Relaxed structures from a DFT study of the reaction SiHSiH3(g) + H* → SiH2(SiH3)* (insertion in a surface bond) at a surface Si atom on H-covered Si(001)-2×1

They can include metastable forms and reference structures, such as a clean host or a free molecule. Learned potentials proposed many of the starting structures, and made any amorphous part.

A slab (H52Si114), relaxed in r2SCAN+rVV10 with the first 64 atoms held:
166
Lattice="15.3748 0 0 0 15.3748 0 0 0 27.5" pbc="T T F"
H 1.922 0.789 6
H 5.766 0.789 6
H 9.609 0.789 6
H 13.453 0.789 6
H 1.922 3.055 6
H 5.766 3.055 6
H 9.609 3.055 6
H 13.453 3.055 6
H 1.922 4.633 6
H 5.766 4.633 6
H 9.609 4.633 6
H 13.453 4.633 6
H 1.922 6.899 6
H 5.766 6.899 6
H 9.609 6.899 6
H 13.453 6.899 6
H 1.922 8.476 6
H 5.766 8.476 6
H 9.609 8.476 6
H 13.453 8.476 6
H 1.922 10.742 6
H 5.766 10.742 6
H 9.609 10.742 6
H 13.453 10.742 6
H 1.922 12.32 6
H 5.766 12.32 6
H 9.609 12.32 6
H 13.453 12.32 6
H 1.922 14.586 6
H 5.766 14.586 6
H 9.609 14.586 6
H 13.453 14.586 6
Si 1.922 1.922 6.968
Si 5.766 1.922 6.968
Si 9.609 1.922 6.968
Si 13.453 1.922 6.968
Si 1.922 5.766 6.968
Si 5.766 5.766 6.968
Si 9.609 5.766 6.968
Si 13.453 5.766 6.968
Si 1.922 9.609 6.968
Si 5.766 9.609 6.968
Si 9.609 9.609 6.968
Si 13.453 9.609 6.968
Si 1.922 13.453 6.968
Si 5.766 13.453 6.968
Si 9.609 13.453 6.968
Si 13.453 13.453 6.968
Si 0 1.922 8.327
Si 3.844 1.922 8.327
Si 7.687 1.922 8.327
Si 11.531 1.922 8.327
Si 0 5.766 8.327
Si 3.844 5.766 8.327
Si 7.687 5.766 8.327
Si 11.531 5.766 8.327
Si 0 9.609 8.327
Si 3.844 9.609 8.327
Si 7.687 9.609 8.327
Si 11.531 9.609 8.327
Si 0 13.453 8.327
Si 3.844 13.453 8.327
Si 7.687 13.453 8.327
Si 11.531 13.453 8.327
Si 3.877 0 9.683
Si 7.655 0 9.683
Si 11.568 0.002 9.681
Si 15.343 -0.001 9.685
Si 3.876 3.843 9.683
Si 7.654 3.844 9.684
Si 11.564 3.843 9.683
Si 15.342 3.843 9.683
Si 3.876 7.688 9.685
Si 7.654 7.688 9.685
Si 11.562 7.688 9.685
Si 15.341 7.688 9.685
Si 3.876 11.53 9.684
Si 7.653 11.53 9.684
Si 11.564 11.53 9.683
Si 15.343 11.531 9.685
Si 9.615 0.006 10.95
Si 1.921 3.842 10.957
Si 9.61 3.844 10.956
Si 1.921 7.688 10.96
Si 9.607 7.691 10.961
Si 1.923 11.529 10.961
Si 9.61 11.53 10.956
Si 1.923 15.373 10.959
Si 5.765 0 11.125
Si 13.453 -0.001 11.127
Si 5.764 3.844 11.125
Si 13.453 3.842 11.124
Si 5.764 7.688 11.128
Si 13.451 7.689 11.127
Si 5.764 11.528 11.127
Si 13.452 11.532 11.125
Si 1.922 1.92 12.274
Si 9.61 1.923 12.272
Si 1.92 5.763 12.272
Si 9.61 5.765 12.271
Si 1.923 9.608 12.28
Si 9.603 9.614 12.28
Si 1.925 13.451 12.276
Si 9.62 13.458 12.258
Si 5.765 1.922 12.527
Si 13.453 1.921 12.527
Si 5.763 5.765 12.527
Si 13.451 5.763 12.523
Si 5.762 9.608 12.535
Si 13.448 9.613 12.529
Si 5.766 13.452 12.524
Si 13.452 13.451 12.53
Si 7.809 13.453 13.739
Si 0.109 1.92 13.768
Si 3.735 1.92 13.768
Si 7.797 1.921 13.765
Si 11.422 1.922 13.767
Si 0.105 5.761 13.763
Si 3.731 5.763 13.766
Si 7.797 5.763 13.762
Si 11.422 5.764 13.764
Si 0.105 9.61 13.767
Si 3.733 9.605 13.782
Si 7.792 9.616 13.779
Si 11.416 9.614 13.772
Si 0.11 13.452 13.768
Si 3.738 13.451 13.771
Si 11.418 13.452 13.768
Si 10.81 0 14.985
Si 0.716 3.842 14.986
Si 3.124 3.842 14.987
Si 8.405 3.843 14.985
Si 10.813 3.844 14.986
Si 0.706 7.684 14.982
Si 3.111 7.678 14.991
Si 8.411 7.682 14.981
Si 10.817 7.686 14.983
Si 0.714 11.53 14.989
Si 3.123 11.531 14.993
Si 8.386 11.547 15.002
Si 10.798 11.534 14.995
Si 0.719 15.373 14.988
Si 3.128 15.373 14.989
Si 8.403 15.368 14.977
H 3.663 -0.001 16.383
H 11.343 0 16.38
H 0.18 3.843 16.38
H 3.66 3.845 16.381
H 7.868 3.842 16.378
H 11.348 3.846 16.38
H 0.17 7.682 16.376
H 3.624 7.658 16.391
H 7.893 7.659 16.379
H 11.348 7.684 16.379
H 0.176 11.532 16.382
H 3.652 11.54 16.391
H 11.335 11.54 16.389
H 0.183 15.373 16.381
H 7.864 15.362 16.37
H 5.544 9.276 16.64
H 6.361 12.918 16.935
Si 7.352 11.815 17.098
Si 6.191 9.917 17.815
H 8.337 12.252 18.125
H 7.105 8.938 18.453
H 5.133 10.291 18.79
